Relaxed crystal structures

TcAl12 (Im-3), relaxed in r2SCAN:
{"group": "Im-3", "cell": {"a": 7.477}, "sites": [["Tc", "2a", 0, 0, 0], ["Al", "24g", 0, 0.1871, 0.3079]]}

Tc2Al3 (P-3m1), relaxed in r2SCAN:
{"group": "P-3m1", "cell": {"a": 4.328, "c": 5.074}, "sites": [["Tc", "2d", "1/3", "2/3", 0.1045], ["Al", "1a", 0, 0, 0], ["Al", "2d", "1/3", "2/3", 0.6094]]}

Tc4Al11 (P-1), relaxed in r2SCAN:
{"group": "P-1", "cell": {"a": 5.104, "b": 8.937, "c": 5.154, "alpha": 91.09, "beta": 98.83, "gamma": 104.81}, "sites": [["Tc", "2i", 0.3902, 0.1313, 0.3371], ["Tc", "2i", 0.8418, 0.3973, 0.7239], ["Al", "1a", 0, 0, 0], ["Al", "2i", 0.5331, 0.1287, 0.8524], ["Al", "2i", 0.9008, 0.1263, 0.5046], ["Al", "2i", 0.3163, 0.3766, 0.5539], ["Al", "2i", 0.7491, 0.3631, 0.2082], ["Al", "2i", 0.2106, 0.3349, 0.0452]]}

TcAl2 (P-1), relaxed in r2SCAN:
{"group": "P-1", "cell": {"a": 5.168, "b": 6.686, "c": 5.174, "alpha": 80.91, "beta": 80.4, "gamma": 99.43}, "sites": [["Tc", "2i", 0.1921, 0.1948, 0.0964], ["Tc", "2i", 0.6591, 0.1985, 0.5575], ["Al", "2i", 0.3198, 0.8637, 0.9303], ["Al", "2i", 0.8611, 0.8639, 0.3877], ["Al", "2i", 0.4973, 0.5, 0.7491], ["Al", "2i", 0.0037, 0.5053, 0.2491]]}

Tc2Al5 (P4/mbm), relaxed in r2SCAN:
{"group": "P4/mbm", "cell": {"a": 8.907, "c": 2.714}, "sites": [["Tc", "4h", 0.1784, 0.6784, 0.5], ["Al", "2d", 0, 0.5, 0], ["Al", "8i", 0.0603, 0.2008, 0]]}

Tc4Al11 (C2/m), relaxed in r2SCAN:
{"group": "C2/m", "cell": {"a": 8.924, "b": 3.688, "c": 13.687, "beta": 105.86}, "sites": [["Tc", "4i", 0.5433, 0, 0.8582], ["Tc", "4i", 0.6133, 0, 0.6145], ["Al", "2a", 0, 0, 0], ["Al", "4i", 0.0735, 0, 0.7332], ["Al", "4i", 0.1282, 0, 0.4699], ["Al", "4i", 0.6621, 0, 0.3358], ["Al", "4i", 0.1869, 0, 0.1983], ["Al", "4i", 0.7262, 0, 0.0657]]}

Tc4Al11 (P-1), relaxed in r2SCAN:
{"group": "P-1", "cell": {"a": 4.731, "b": 4.696, "c": 11.215, "alpha": 90.47, "beta": 95.88, "gamma": 118.64}, "sites": [["Tc", "2i", 0.3972, 0.1929, 0.1869], ["Tc", "2i", 0.9676, 0.2321, 0.4006], ["Al", "1a", 0, 0, 0], ["Al", "2i", 0.338, 0.671, 0.0114], ["Al", "2i", 0.7398, 0.8684, 0.2131], ["Al", "2i", 0.0532, 0.5146, 0.2041], ["Al", "2i", 0.2979, 0.901, 0.3988], ["Al", "2i", 0.6339, 0.5532, 0.402]]}

Tc2Al5 (C2/m), relaxed in r2SCAN:
{"group": "C2/m", "cell": {"a": 8.941, "b": 3.606, "c": 6.246, "beta": 93.59}, "sites": [["Tc", "4i", 0.5747, 0, 0.7429], ["Al", "2a", 0, 0, 0], ["Al", "4i", 0.1374, 0, 0.4349], ["Al", "4i", 0.7161, 0, 0.1485]]}

Tc2Al5 (C2/m), relaxed in BEEF-vdW:
{"group": "C2/m", "cell": {"a": 9.195, "b": 3.35, "c": 6.626, "beta": 95.08}, "sites": [["Tc", "4i", 0.5798, 0, 0.731], ["Al", "2a", 0, 0, 0], ["Al", "4i", 0.1339, 0, 0.434], ["Al", "4i", 0.7152, 0, 0.1482]]}

Tc2Al5 (C2/m), relaxed in r2SCAN:
{"group": "C2/m", "cell": {"a": 9.151, "b": 3.318, "c": 6.587, "beta": 95.26}, "sites": [["Tc", "4i", 0.5798, 0, 0.7311], ["Al", "2a", 0, 0, 0], ["Al", "4i", 0.1332, 0, 0.4346], ["Al", "4i", 0.7158, 0, 0.1488]]}
